Relaxed surfaces of LiGeTe2 (P-1)

Miller indices refer to the conventional cell with roughly a = 7.4 Å, b = 9.2 Å, c = 11.5 Å, alpha = 75.8°, beta = 77.1°, gamma = 70.7°. A slab's termination, or an adsorbate's site, needn't be the most stable one. Unless it was free, the lattice is the bulk crystal's, which may come from another functional.

A (100) slab (24 Ge, 24 Li and 48 Te atoms), relaxed in r2SCAN:
96
Lattice="11.4736 0 0 -4.6801 17.8787 0 0 0 27.9796" pbc="T T F"
Li 1.812 16.615 7.979
Li 9.584 1.809 8.164
Li 7.166 10.734 8.155
Te 6.337 5.52 8.538
Te 3.795 14.599 8.506
Te 3.012 3.077 8.65
Te 10.29 4.333 8.707
Te 0.623 12.03 8.686
Te 7.911 13.275 8.731
Te 7.043 1.261 8.895
Te 1.627 7.496 8.896
Te 8.991 8.681 8.872
Te -0.713 16.406 8.938
Te 6.656 17.594 8.878
Te 4.648 10.293 8.977
Ge 0.794 3.464 10.02
Ge -1.605 12.389 10.061
Ge 4.482 4.629 10.168
Ge 2.086 13.532 10.237
Ge 7.279 7.234 10.259
Ge 4.94 16.175 10.28
Li 1.947 9.933 10.393
Li 4.249 1.077 10.468
Li 8.089 3.824 10.619
Ge 2.869 6.398 10.739
Li -0.549 6.842 10.656
Li 5.769 12.499 10.691
Li -3.005 15.692 10.7
Ge 8.029 0.038 10.913
Ge 5.661 8.973 10.871
Ge 0.503 15.299 10.85
Ge 0.334 1.255 10.994
Ge -2.023 10.168 11.016
Te 5.403 3.361 12.172
Te 1.247 4.885 12.19
Te 3.042 12.33 12.235
Te -1.18 13.842 12.235
Te 8.451 6.223 12.267
Te 6.059 15.091 12.255
Te 2.204 0.289 12.396
Te 9.547 1.59 12.37
Te -0.101 9.284 12.396
Te 7.212 10.463 12.412
Te 4.013 7.89 12.59
Te 1.66 16.865 12.614
Li 2.953 2.936 13.731
Li 0.555 11.891 13.792
Li 5.921 5.776 13.921
Li 3.53 14.685 14.058
Li 8.896 8.57 14.187
Li 6.498 17.524 14.249
Te 7.791 3.595 15.366
Te 5.438 12.571 15.39
Te 4.584 0.992 15.61
Te 0.453 2.293 15.584
Te 2.239 9.998 15.568
Te -1.922 11.177 15.584
Te 3.392 5.37 15.725
Te -0.843 6.618 15.745
Te 6.409 8.13 15.745
Te 0.999 14.237 15.713
Te -3.27 15.576 15.79
Te 4.048 17.1 15.808
Ge 2.323 1.327 16.986
Ge 0 10.292 16.964
Ge 6.102 2.543 17.066
Ge 8.948 5.162 17.129
Ge 3.79 11.487 17.109
Ge 6.581 14.062 17.241
Li 0.982 4.769 17.28
Li 3.682 7.962 17.289
Li -1.474 13.619 17.324
Li 1.361 16.637 17.36
Li 9.882 1.505 17.511
Li 7.503 10.528 17.587
Ge 4.511 4.286 17.7
Ge 7.364 6.929 17.742
Ge 2.172 13.226 17.721
Ge 4.968 15.832 17.811
Ge -0.418 8.072 17.919
Ge -2.817 16.996 17.96
Te 10.163 4.055 19.042
Te 4.803 10.168 19.002
Te 7.088 1.321 19.085
Te 2.794 2.867 19.102
Te 0.46 11.779 19.107
Te 7.823 12.965 19.084
Te 1.54 7.186 19.249
Te 8.828 8.43 19.293
Te -0.839 16.128 19.273
Te 6.439 17.384 19.329
Te 3.113 14.941 19.442
Te 5.655 5.861 19.473
Li 4.547 0.773 19.816
Li 2.285 9.727 19.825
Li 7.639 3.846 20

A (011) slab (24 Ge, 24 Li and 48 Te atoms), relaxed in r2SCAN:
96
Lattice="12.7802 0 0 -0.5836 14.7292 0 0 0 29.2107" pbc="T T F"
Li 12.756 0.153 7.801
Li 3.878 7.216 8.206
Li 3.656 14.536 8.219
Te 8.407 4.541 8.651
Te 8.085 11.847 8.67
Te 6.508 1.003 8.944
Te 10.552 1.171 8.91
Te 6.194 8.377 8.932
Te 12.173 12.237 8.924
Te 12.476 4.823 8.965
Te 10.318 8.582 8.988
Te 2.113 1.186 9.078
Te 4.298 4.555 9.125
Te 1.798 8.592 9.143
Te 3.995 11.897 9.144
Ge 10.282 6.154 9.551
Ge 9.925 13.463 9.596
Ge 6.471 5.976 9.657
Ge 6.171 13.323 9.679
Ge 1.036 6.542 10.41
Ge 0.767 13.887 10.462
Li 8.296 9.544 10.844
Li 8.538 2.322 10.876
Li 12.498 2.517 10.885
Li 4.157 9.245 10.904
Li 12.246 9.663 10.879
Li 4.578 1.995 10.97
Ge 2.902 5.229 11.307
Ge 2.638 12.571 11.345
Ge 10.348 5.787 11.977
Ge 10.055 13.153 12.022
Ge 6.51 5.681 12.083
Ge 6.217 13.029 12.104
Te -0.285 7.177 12.62
Te 12.181 14.604 12.592
Te 2.178 3.23 12.674
Te 1.861 10.631 12.743
Te 6.456 3.265 12.839
Te 10.558 3.395 12.804
Te 4.297 6.922 12.77
Te 10.285 10.767 12.802
Te 4.012 14.309 12.765
Te 6.155 10.626 12.858
Te 8.401 7.18 13.086
Te 8.103 14.578 13.053
Li 0.127 4.668 14.293
Li -0.202 12.029 14.338
Li 4.277 4.456 14.593
Li 4.009 11.798 14.618
Li 8.487 4.224 14.873
Li 8.159 11.586 14.918
Te -0.116 9.074 16.125
Te 0.183 1.675 16.158
Te 4.273 1.944 16.446
Te 10.781 5.486 16.409
Te 2.131 5.628 16.353
Te 3.988 9.331 16.44
Te 10.507 12.858 16.407
Te 1.829 12.988 16.371
Te 6.424 5.623 16.468
Te 6.107 13.024 16.537
Te 8.885 1.649 16.619
Te 8.57 9.077 16.591
Ge 2.069 3.225 17.107
Ge 1.776 10.573 17.128
Ge 11.011 3.101 17.189
Ge 10.718 10.466 17.233
Ge 5.647 3.683 17.865
Ge 5.383 11.025 17.904
Li 3.707 14.258 18.24
Li 8.82 6.591 18.332
Li 4.128 7.009 18.307
Li 8.568 13.736 18.325
Li -0.253 13.932 18.334
Li -0.011 6.71 18.367
Ge 7.518 2.367 18.749
Ge 7.249 9.712 18.8
Ge 2.115 2.931 19.532
Ge 11.141 2.791 19.615
Ge 1.814 10.278 19.554
Ge 10.784 10.1 19.659
Te 6.756 0.339 20.133
Te 4.291 4.357 20.067
Te 6.488 7.661 20.067
Te 3.987 11.699 20.086
Te 10.747 7.672 20.223
Te 8.59 11.431 20.245
Te 11.098 0.354 20.301
Te 2.361 0.522 20.267
Te 8.893 4.017 20.287
Te 2.092 7.877 20.279
Te 0.2 4.407 20.54
Te -0.122 11.712 20.56
Li 4.63 1.718 20.991
Li 4.407 9.038 21.005
Li 8.893 1.372 21.41

A (100) slab (12 Ge, 12 Li and 24 Te atoms), relaxed in r2SCAN with the first 15 atoms held:
48
Lattice="9.2406 0 0 2.9055 11.0996 0 0 0 27.7705" pbc="T T F"
Te 4.743 2.381 12.245
Te 7.357 6.055 12.198
Te 5.389 9.69 12.28
Te 9.489 2.237 12.354
Te 10.141 9.628 12.424
Te 2.548 5.859 12.593
Li 7.109 3.555 13.781
Li 5.161 7.162 13.99
Li 3.212 10.769 14.199
Te 7.773 8.465 15.387
Te 7.168 0.988 15.625
Te 9.421 4.696 15.555
Te 2.672 0.843 15.735
Te 4.933 4.634 15.7
Te 2.964 8.269 15.782
Li 2.841 5.984 7.992
Li 9.888 9.721 8.179
Te 5.302 7.379 8.497
Te 6.962 3.625 8.667
Te 7.603 10.99 8.759
Te 2.438 3.466 8.893
Te 9.765 7.133 8.901
Te 3.109 10.892 8.868
Ge 6.04 1.587 10.075
Ge 5.907 5.446 10.224
Ge 4.067 8.882 10.282
Li 9.288 4.378 10.427
Li 2.472 1.104 10.742
Ge 3.787 4.37 10.83
Li 7.737 8.846 10.834
Ge 11.22 7.775 10.915
Ge 8.097 0.621 11.006
Ge 8.571 2.614 16.962
Ge 8.368 6.573 17.095
Ge 6.576 9.964 17.202
Li 4.924 2.09 17.396
Li 2.649 5.672 17.486
Li 10.244 9.919 17.628
Ge 6.256 5.483 17.686
Ge 4.452 8.851 17.756
Ge 1.363 1.617 17.908
Te 9.843 7.223 19.026
Te 7.211 3.454 19.074
Te 7.929 10.856 19.075
Te 2.692 3.293 19.249
Te 3.351 10.665 19.284
Te 4.871 6.854 19.408
Li 9.669 4.664 19.837

A (011) slab (12 Ge, 12 Li and 24 Te atoms), relaxed in r2SCAN with the first 19 atoms held:
48
Lattice="7.3704 0 0 0.506 12.7702 0 0 0 28.9097" pbc="T T F"
Ge 1.984 10.58 12.044
Ge 1.929 6.725 12.111
Te 0.138 0.002 12.606
Te 4.193 2.305 12.69
Te 0.579 4.57 12.778
Te 4.341 6.577 12.841
Te 4.395 10.711 12.786
Te 0.484 8.686 13.074
Li 2.692 0.317 14.304
Li 3.099 4.461 14.605
Li 3.506 8.605 14.906
Te 5.715 0.237 16.137
Te 1.857 2.345 16.369
Te 5.619 4.352 16.433
Te 2.309 10.982 16.425
Te 2.006 6.618 16.521
Te 6.06 8.92 16.605
Ge 4.27 2.197 17.1
Ge 4.72 11.113 17.167
Li 7.701 12.755 7.818
Li 0.317 4.235 8.235
Te 3.167 8.553 8.655
Te 6.587 6.549 8.94
Te 6.59 10.602 8.919
Te 2.966 12.655 8.901
Te 6.231 2.157 9.079
Te 2.97 4.473 9.111
Ge 1.654 10.46 9.617
Ge 1.633 6.697 9.684
Ge 0.878 1.326 10.453
Li 5.397 8.613 10.922
Li 5.455 12.616 10.928
Li 5.553 4.668 10.995
Ge 2.259 3.152 11.321
Ge 3.974 5.817 17.89
Li 0.576 4.431 18.346
Li 0.74 0.253 18.448
Li 1.278 9.076 18.435
Ge 5.342 7.632 18.812
Ge 4.557 2.217 19.53
Ge 5.076 11.177 19.606
Te 3.223 4.445 20.056
Te 7.35 6.792 20.092
Te 3.668 9.044 20.226
Te 7.49 11.051 20.222
Te 6.966 2.408 20.26
Te 3.037 0.342 20.517
Li 5.886 4.761 21.033

A (010) slab (12 Ge, 12 Li and 24 Te atoms), relaxed in r2SCAN:
48
Lattice="7.3704 0 0 -2.5931 11.1767 0 0 0 30.946" pbc="T T F"
Te 3.104 1.912 7.167
Ge -0.483 10.638 7.68
Te -0.709 3.688 8.304
Te 1.55 9.192 8.268
Li 0.394 6.524 8.615
Li 5.406 1.016 8.802
Ge 1.689 3.202 8.93
Te 3.113 5.372 9.464
Te -2.055 10.825 9.887
Ge 1.91 1.671 10.818
Li 0.42 9.524 11.045
Li 5.606 3.91 11.135
Te -0.729 6.74 11.181
Te 4.307 1.063 11.392
Ge 1.71 6.138 11.556
Te 3.036 8.204 12.479
Te 0.479 2.487 12.859
Ge 1.999 4.561 13.392
Te 4.412 4.174 14.022
Li 5.399 6.987 13.993
Te -0.594 9.811 14.061
Li 3.472 1.184 14.253
Ge 1.371 8.282 14.525
Te 0.659 5.83 15.265
Te 6.045 0.297 15.681
Ge 2.741 9.022 16.421
Li 3.232 4.943 16.693
Te 2.292 1.953 16.924
Te 4.705 7.493 16.885
Li -1.287 10.317 16.953
Ge 4.706 1.566 17.554
Te 6.225 3.64 18.087
Te 1.075 9.1 18.467
Ge 2.401 11.166 19.39
Te 2.397 5.064 19.554
Li 1.098 2.217 19.811
Te 4.84 10.564 19.765
Li 3.691 7.78 19.901
Ge 4.794 4.457 20.128
Te -1.204 6.479 21.059
Te 3.592 0.755 21.482
Ge 5.015 2.925 22.016
Li 1.299 5.111 22.144
Li 3.718 10.78 22.331
Te 0.043 2.439 22.642
Te 2.561 8.112 22.678
Ge 4.594 6.666 23.266
Te 3.601 4.215 23.779

A (001) slab (12 Ge, 12 Li and 24 Te atoms), relaxed in r2SCAN with the first 18 atoms held:
48
Lattice="9.2406 0 0 4.2968 13.887 0 0 0 25.2258" pbc="T T F"
Li 4.388 6.528 10.534
Li 11.157 13.471 10.534
Te 6.845 4.194 11.542
Ge 10.182 6.59 11.529
Te 4.373 11.138 11.542
Ge 7.71 13.533 11.529
Te 2.413 4.554 11.797
Te 9.182 11.498 11.797
Li 9.457 2.613 12.613
Li 6.985 9.556 12.613
Te 7.261 0.671 13.429
Te 4.789 7.615 13.429
Te 2.829 1.031 13.684
Ge 6.261 5.579 13.697
Te 9.598 7.975 13.684
Ge 13.029 12.522 13.697
Li 2.814 5.641 14.692
Li 9.583 12.585 14.692
Te 3.983 4.914 7.605
Ge 8.712 13.776 7.554
Li 13.094 13.282 7.747
Te 10.686 12.054 7.926
Te 8.96 4.983 8.146
Te 6.499 12.03 8.081
Ge 2.002 6.05 8.382
Li 8.729 10.437 9.206
Li 2.251 3.048 9.369
Te 9.241 1.286 9.784
Te 11.346 8.225 9.793
Te 6.753 8.267 9.785
Te 4.501 1.38 9.934
Ge 8.058 6.196 10.33
Ge 5.668 13.069 10.297
Ge 8.303 6.043 14.929
Ge 5.913 12.916 14.896
Te 5.173 3.846 15.292
Te 9.674 3.939 15.442
Te 7.218 10.845 15.441
Te 11.866 10.888 15.433
Li 7.423 2.177 15.857
Li 5.242 8.675 16.02
Ge 11.969 13.063 16.844
Te 0.714 0.242 17.079
Te 7.472 7.083 17.145
Te 3.285 7.058 17.299
Li 10.118 5.83 17.479
Te 5.691 0.311 17.621
Ge 5.259 5.336 17.672

A (130) slab (24 Ge, 24 Li and 48 Te atoms), relaxed in r2SCAN with the first 36 atoms held:
96
Lattice="11.4736 0 0 2.6572 20.7408 0 0 0 25.8805" pbc="T T F"
Ge 6.787 5.941 10.738
Te 1.105 4.458 10.812
Te 10.416 18.434 10.88
Te 10.217 1.196 11.096
Ge 11.276 12.876 11.097
Ge 3.618 20.487 11.253
Li 7.71 19.907 11.361
Li 3.332 13.085 11.565
Li 10.426 6.263 11.769
Ge 3.045 5.683 11.876
Te 5.263 4.234 12.034
Ge 6.86 13.294 12.033
Te 7.721 7.737 12.25
Te 2.901 0.972 12.318
Te 10.157 10.926 12.441
Te 12.404 14.712 12.414
Ge 11.349 20.229 12.392
Te 3.158 18.189 12.46
Li 5.24 9.258 12.837
Li 9.901 16.357 13.043
Li 0.432 2.714 13.249
Te 6.988 1.046 13.646
Te 5.171 14.524 13.626
Ge 8.453 12.484 13.694
Te 7.398 18.001 13.672
Te 9.424 4.236 13.836
Te 2.771 11.001 13.768
Te 11.882 7.738 14.052
Ge 12.942 19.419 14.054
Ge 2.627 6.289 14.21
Li 6.719 5.709 14.317
Li 4.997 19.628 14.522
Li 12.092 12.806 14.726
Ge 4.711 12.226 14.833
Te 6.929 10.777 14.991
Ge 8.526 19.837 14.989
Ge 9.048 6.806 7.588
Te 2.34 1.271 7.726
Te 3.978 5.053 7.749
Te 13.57 18.706 7.72
Li 6.306 3.722 7.835
Te 6.777 8.447 7.798
Te 8.664 12.079 7.887
Ge 2.142 13.979 7.989
Li 10.909 10.532 8.179
Te 11.335 15.502 8.207
Ge 4.451 0.002 8.271
Te 6.674 1.039 8.301
Li 6.227 13.434 8.907
Ge 3.975 19.81 8.898
Li 1.571 6.532 8.967
Te 6.302 18.439 8.984
Ge 5.253 6.836 9.075
Li 11.647 20.111 9.073
Te 10.729 8.069 9.225
Te 8.489 4.653 9.281
Ge 9.791 13.782 9.383
Te 4.016 15.191 9.42
Te 1.568 11.756 9.523
Li 3.365 3.062 9.961
Li 8.165 9.76 10.025
Li 13.065 16.71 10.174
Te 3.493 8 10.675
Te 7.993 15.241 10.689
Te 5.745 11.399 10.783
Te 4.619 7.514 15.194
Te 9.461 14.276 15.185
Te 11.441 0.571 15.283
Ge 10.385 6.039 15.344
Te 2.143 3.985 15.42
Te 11.832 17.472 15.408
Li 9.036 2.108 15.951
Li 6.805 15.886 15.966
Li 2.244 8.817 16.273
Te 4.143 0.268 16.567
Te 8.525 7.315 16.58
Te 4.388 17.551 16.643
Ge 10.029 18.938 16.694
Li 8.333 12.485 17.025
Te 6.213 3.88 17.085
Ge 11.927 5.232 17.058
Te 2.034 14.198 17.112
Li 3.968 5.613 17.211
Ge 4.375 12.879 17.194
Li 13.629 19.247 17.16
Te 10.627 10.604 17.439
Ge 12.697 11.845 17.706
Te 8.49 17.25 17.908
Li 6.235 1.367 18.052
Ge 6.206 18.774 18.089
Te 10.301 3.563 18.217
Ge 8.149 5.2 18.205
Te 11.185 20.664 18.153
Te 6.318 13.97 18.292
Te 1.744 6.887 18.427
Te 3.385 10.687 18.366

A (130) slab (24 Ge, 24 Li and 48 Te atoms), relaxed in r2SCAN with the first 36 atoms held:
96
Lattice="11.4736 0 0 2.6572 20.7408 0 0 0 25.8805" pbc="T T F"
Ge 6.787 5.941 10.738
Te 1.105 4.458 10.812
Te 10.416 18.434 10.88
Te 10.217 1.196 11.096
Ge 11.276 12.876 11.097
Ge 3.618 20.487 11.253
Li 7.71 19.907 11.361
Li 3.332 13.085 11.565
Li 10.426 6.263 11.769
Ge 3.045 5.683 11.876
Te 5.263 4.234 12.034
Ge 6.86 13.294 12.033
Te 7.721 7.737 12.25
Te 2.901 0.972 12.318
Te 10.157 10.926 12.441
Te 12.404 14.712 12.414
Ge 11.349 20.229 12.392
Te 3.158 18.189 12.46
Li 5.24 9.258 12.837
Li 9.901 16.357 13.043
Li 0.432 2.714 13.249
Te 6.988 1.046 13.646
Te 5.171 14.524 13.626
Ge 8.453 12.484 13.694
Te 7.398 18.001 13.672
Te 9.424 4.236 13.836
Te 2.771 11.001 13.768
Te 11.882 7.738 14.052
Ge 12.942 19.419 14.054
Ge 2.627 6.289 14.21
Li 6.719 5.709 14.317
Li 4.997 19.628 14.522
Li 12.092 12.806 14.726
Ge 4.711 12.226 14.833
Te 6.929 10.777 14.991
Ge 8.526 19.837 14.989
Ge 9.042 6.81 7.59
Te 2.341 1.273 7.729
Te 3.979 5.055 7.743
Te 13.569 18.707 7.719
Li 6.306 3.722 7.844
Te 6.777 8.452 7.803
Te 8.66 12.076 7.887
Ge 2.138 13.963 7.985
Li 10.906 10.535 8.172
Te 11.335 15.491 8.195
Ge 4.453 0.004 8.271
Te 6.674 1.046 8.325
Li 6.224 13.437 8.91
Ge 3.974 19.809 8.898
Li 1.575 6.525 8.968
Te 6.304 18.442 8.985
Ge 5.252 6.835 9.075
Li 11.649 20.113 9.078
Te 10.733 8.071 9.216
Te 8.492 4.658 9.282
Ge 9.79 13.779 9.382
Te 3.997 15.182 9.418
Te 1.563 11.747 9.524
Li 3.366 3.064 9.965
Li 8.169 9.762 10.034
Li 13.047 16.711 10.174
Te 3.492 8 10.67
Te 7.998 15.24 10.689
Te 5.746 11.399 10.782
Te 4.624 7.516 15.182
Te 9.465 14.267 15.192
Te 11.427 0.575 15.286
Te 2.14 3.981 15.401
Ge 10.381 6.042 15.352
Te 11.824 17.473 15.406
Li 9.009 2.171 15.984
Li 6.804 15.877 15.963
Li 2.242 8.809 16.269
Te 4.139 0.272 16.56
Te 8.538 7.333 16.585
Te 4.387 17.558 16.651
Ge 10.03 18.944 16.697
Te 6.283 3.888 16.996
Li 8.331 12.466 17.03
Ge 11.932 5.225 17.055
Te 2.024 14.186 17.109
Li 4.001 5.578 17.186
Ge 4.37 12.875 17.193
Li 13.619 19.263 17.165
Te 10.628 10.572 17.437
Ge 12.691 11.831 17.71
Te 8.486 17.253 17.907
Li 6.244 1.404 18.016
Ge 6.215 18.782 18.071
Te 10.313 3.574 18.228
Te 11.176 20.663 18.166
Ge 8.142 5.23 18.26
Te 6.316 13.971 18.284
Te 1.778 6.873 18.409
Te 3.387 10.68 18.359

A (10-3) slab (24 Ge, 24 Li and 48 Te atoms), relaxed in r2SCAN with the first 28 atoms held:
96
Lattice="9.2406 0 0 1.0807 25.0737 0 0 0 26.2308" pbc="T T F"
Te 2.548 10.646 10.915
Ge 3.789 8.349 11.121
Ge 5.651 0.088 11.297
Ge 4.436 16.588 11.409
Ge 8.357 14.73 12.916
Ge 6.062 6.156 13.027
Ge 9.004 22.969 13.203
Te 1.004 20.672 13.41
Li 7.109 10.305 13.485
Li 3.461 23.211 13.524
Te 4.696 4.108 13.609
Te 4.743 8.373 13.571
Te 9.421 12.413 13.563
Te 9.829 16.678 13.565
Li 2.472 6.244 13.681
Te 4.933 12.496 13.695
Li 7.632 18.781 13.681
Te 1.092 25.066 13.666
Te 4.763 0.075 13.799
Te 0.201 4.115 13.791
Te 9.489 8.381 13.752
Li 2.563 14.351 13.838
Te 5.436 20.884 13.796
Li 7.075 2.184 13.877
Te 5.02 16.891 13.952
Ge 6.261 14.593 14.158
Ge 8.123 6.333 14.334
Ge 6.908 22.832 14.445
Te 3.699 2.224 6.512
Te 2.166 18.994 6.627
Te 5.368 12.597 7.317
Te 9.175 4.076 7.406
Te 5.287 8.254 7.373
Ge 4.087 10.534 7.538
Te 0.816 16.787 7.515
Te 1.255 24.948 7.46
Te 5.617 24.872 7.45
Te 5.663 20.94 7.631
Te 9.534 8.598 7.666
Te 0.804 12.766 7.679
Te 5.542 16.729 7.719
Ge 1.418 2.073 7.786
Li 7.818 11.021 7.844
Li 3.42 22.952 7.782
Li 7.829 18.67 7.879
Li 7.46 1.8 7.983
Li 2.882 14.716 7.993
Li 1.521 6.22 8.161
Ge 4.194 18.953 8.201
Ge 1.761 10.543 8.316
Ge 5.897 8.458 9.912
Ge 4.708 24.984 9.972
Ge 6.511 16.725 10.16
Te 2.286 2.098 10.325
Te 7.855 14.493 10.339
Li 0.959 17.032 10.396
Li 1.141 25.004 10.417
Te 6.99 6.161 10.518
Te 7.238 10.497 10.601
Te 3.346 22.929 10.614
Te 6.974 2.172 10.684
Te 2.446 6.22 10.736
Li 9.313 8.215 10.745
Te 7.821 18.833 10.699
Te 3.314 18.865 10.722
Li 5.69 20.994 10.707
Li 4.591 3.999 10.751
Li 5.078 12.537 10.751
Te 2.965 14.608 10.802
Te 8.082 22.969 10.75
Ge 1.39 20.855 16.032
Ge 8.457 12.423 16.091
Li 5.248 4.81 16.179
Li 9.774 16.355 16.27
Ge 0.848 3.836 16.418
Li 1.309 24.748 16.429
Te 2.303 1.671 16.454
Li 9.345 8.79 16.537
Li 4.675 11.968 16.48
Te 7.275 14.687 16.596
Li 5.226 20.968 16.64
Te 7.074 10.423 16.702
Te 3.029 22.665 16.714
Te 7.183 18.833 16.77
Te 7.492 6.437 16.884
Te 2.773 14.5 16.941
Te 6.363 2.42 17.001
Ge 1.491 12.4 16.98
Te 7.309 23.194 17.032
Te 2.003 18.593 17.24
Te 2.743 5.463 17.264
Te 2.522 10.195 17.271
Ge 8.617 20.957 17.356
Ge 8.175 4.097 18.09
Ge 3.86 3.039 18.257
Ge 9.037 18.978 18.855

A (01-3) slab (24 Ge, 24 Li and 48 Te atoms), relaxed in r2SCAN with the first 34 atoms held:
96
Lattice="7.3704 0 0 2.8503 30.3289 0 0 0 26.6076" pbc="T T F"
Li 2.456 3.664 11.121
Te 4.707 20.827 11.214
Ge 3.71 26.863 11.203
Li 4.678 7.126 11.336
Te 7.233 5.399 11.362
Te 1.656 8.919 11.722
Te 7.043 24.462 11.79
Li 6.66 11.106 12.022
Te 4.294 13.293 12.322
Te 9.127 28.08 12.254
Li 8.642 15.086 12.708
Te 6.087 16.813 12.682
Te 1.242 1.385 12.83
Ge 5.089 25.678 12.841
Li 3.494 18.549 12.923
Ge 6.2 2.08 13.097
Te 8.47 20.429 13.183
Ge 5.893 4.478 13.43
Te 3.481 5.231 13.425
Li 5.949 22.213 13.596
Te 5.567 8.865 13.766
Ge 3.156 9.618 13.762
Te 3.429 23.996 14.009
Ge 2.849 12.016 14.094
Li 8.405 25.876 14.268
Te 7.806 12.711 14.362
Ge 6.809 18.747 14.351
Te 5.812 27.612 14.51
Li 3.257 29.339 14.483
Te 4.755 0.803 14.869
Te 2.772 16.345 14.938
Li 2.389 2.99 15.169
Te 4.856 19.963 15.401
Te 7.393 5.177 15.47
Ge 7.009 20.218 7.061
Te 4.947 22.149 7.136
Ge 3.783 28.35 7.1
Te 6.457 24.474 7.186
Li 3.245 7.841 7.745
Te 1.419 9.73 7.688
Te 8.682 28.355 7.776
Ge 4.431 26.028 7.866
Te 4.393 13.555 8.249
Te 5.945 17.918 8.233
Li 6.676 11.648 8.343
Li 2.09 14.994 8.667
Ge 5.951 6.514 8.842
Te 3.595 5.465 8.973
Te 8.569 21.221 9.039
Te 5.362 9.223 9.329
Li 3.522 19.233 9.314
Ge 6.479 3.389 9.536
Te 5.323 28.101 9.544
Ge 2.885 10.115 9.736
Te 2.985 24.777 9.714
Li 5.416 23.157 9.818
Li 7.974 26.508 9.907
Te 1.1 1.537 10.007
Li 9.179 29.794 10.028
Ge 3.033 12.539 10.132
Te 7.912 13.239 10.2
Te 2.305 17.026 10.478
Ge 7.248 17.836 10.504
Ge 7.165 20.198 10.948
Te 4.799 1.802 10.95
Li 4.605 7.206 15.926
Te 1.872 8.814 15.938
Li 6.496 10.569 15.929
Ge 8.109 17.462 16.028
Te 7.143 23.614 15.99
Te 4.233 12.422 16.282
Ge 4.708 24.373 16.362
Te 1.297 0.825 16.479
Li 1.497 14.254 16.459
Te 9.455 27.444 16.647
Ge 4.599 26.817 16.713
Ge 6.24 1.583 16.81
Te 6.31 15.802 16.948
Li 4.087 17.7 16.932
Ge 5.952 3.936 17.294
Li 5.8 21.648 17.357
Te 3.567 4.713 17.519
Ge 2.779 10.751 17.715
Li 8.83 24.921 17.727
Te 5.998 8.621 18.035
Te 3.502 23.034 18.133
Te 8.942 18.536 18.239
Li 3.338 29.079 18.439
Li 2.334 2.465 18.539
Ge 3.548 8.523 18.632
Te 5.814 27.929 18.66
Te 8.126 12.145 18.763
Te 5.494 0.896 19.235
Te 2.227 14.479 19.16
Ge 7.585 16.355 19.34
Te 7.049 3.236 19.673

A (1-21) slab (24 Ge, 24 Li and 48 Te atoms), relaxed in r2SCAN with the first 28 atoms held:
96
Lattice="12.1549 0 0 5.4639 19.0838 0 0 0 26.2555" pbc="T T F"
Te 5.369 10.164 10.932
Ge 7.887 10.885 11.131
Ge 15.173 17.36 11.269
Ge 2.292 4.67 11.414
Ge 6.307 3.195 12.914
Ge 11.045 9.588 13.059
Ge 6.176 16.064 13.196
Te 8.694 16.785 13.396
Te 5.909 0.802 13.615
Te 8.72 4.008 13.564
Te 8.513 10.185 13.588
Te 11.629 13.655 13.644
Li 2.851 0.902 13.681
Li 8.928 0.902 13.681
Te 11.948 1.002 13.746
Li 8.535 7.056 13.659
Te 5.571 7.233 13.673
Te 11.691 7.233 13.717
Li 2.478 7.626 13.665
Li 8.688 13.262 13.696
Te 5.595 13.655 13.688
Li 14.786 13.831 13.702
Te 14.807 10.703 13.773
Te 14.6 16.88 13.797
Te 2.472 4.103 13.965
Ge 4.99 4.824 14.165
Ge 12.276 11.299 14.302
Ge 17.014 17.693 14.448
Te 11.072 2.508 6.804
Te 6.164 6.666 7.236
Te 9.086 9.766 7.336
Te 8.756 16.445 7.311
Te 11.958 6.544 7.446
Te 13.137 15.596 7.401
Ge 6.587 9.051 7.459
Te 11.926 13.195 7.546
Te 5.359 13.064 7.628
Te 6.218 0.397 7.669
Te 2.877 3.675 7.683
Te 11.938 0.099 7.763
Li 9.133 6.781 7.778
Te 14.842 9.729 7.79
Li 2.693 0.069 7.921
Li 2.711 6.874 7.954
Li 8.138 13.808 8.042
Li 9.085 0.609 8.115
Li 14.577 12.456 8.09
Ge 12.485 4.175 8.21
Ge 11.01 17.106 8.206
Ge 4.948 10.673 8.335
Ge 9.269 9.285 9.925
Ge 3.59 3.047 10.124
Ge 13.756 15.684 10.091
Te 6.112 3.797 10.358
Li 11.883 6.949 10.396
Te 11.682 10.037 10.527
Li 5.297 13.724 10.512
Li 6.169 0.286 10.603
Te 8.786 6.884 10.598
Li 11.441 13.162 10.553
Te 3.079 0.634 10.697
Li 12.217 0.778 10.703
Te 2.707 7.082 10.742
Te 8.483 13.317 10.728
Te 5.543 16.741 10.72
Te 9.103 0.715 10.832
Te 12.027 3.842 10.791
Li 5.739 6.957 10.773
Te 14.516 13.369 10.799
Te 11.312 16.365 10.766
Ge 8.6 16.569 15.991
Ge 8.175 3.486 16.125
Li 5.941 6.921 16.342
Li 11.895 14.492 16.341
Li 5.18 0.91 16.443
Ge 3.256 10.408 16.39
Li 11.812 1.999 16.47
Li 11.507 7.856 16.462
Te 5.636 4.089 16.621
Li 5.233 14.27 16.584
Te 5.802 10.979 16.698
Te 8.955 1.234 16.829
Te 11.781 10.77 16.797
Te 14.559 13.964 16.78
Te 2.441 1.323 17.045
Ge 9.489 5.361 17.016
Te 8.53 7.668 17.019
Te 17.011 17.24 17.028
Te 11.889 4.986 17.238
Te 10.877 17.109 17.162
Te 8.181 14.333 17.269
Te 3.495 7.916 17.387
Ge 7.378 17.96 17.528
Ge 14.03 11.724 18.025
Ge 5.656 9.038 18.47
Ge 8.907 16.343 19.015
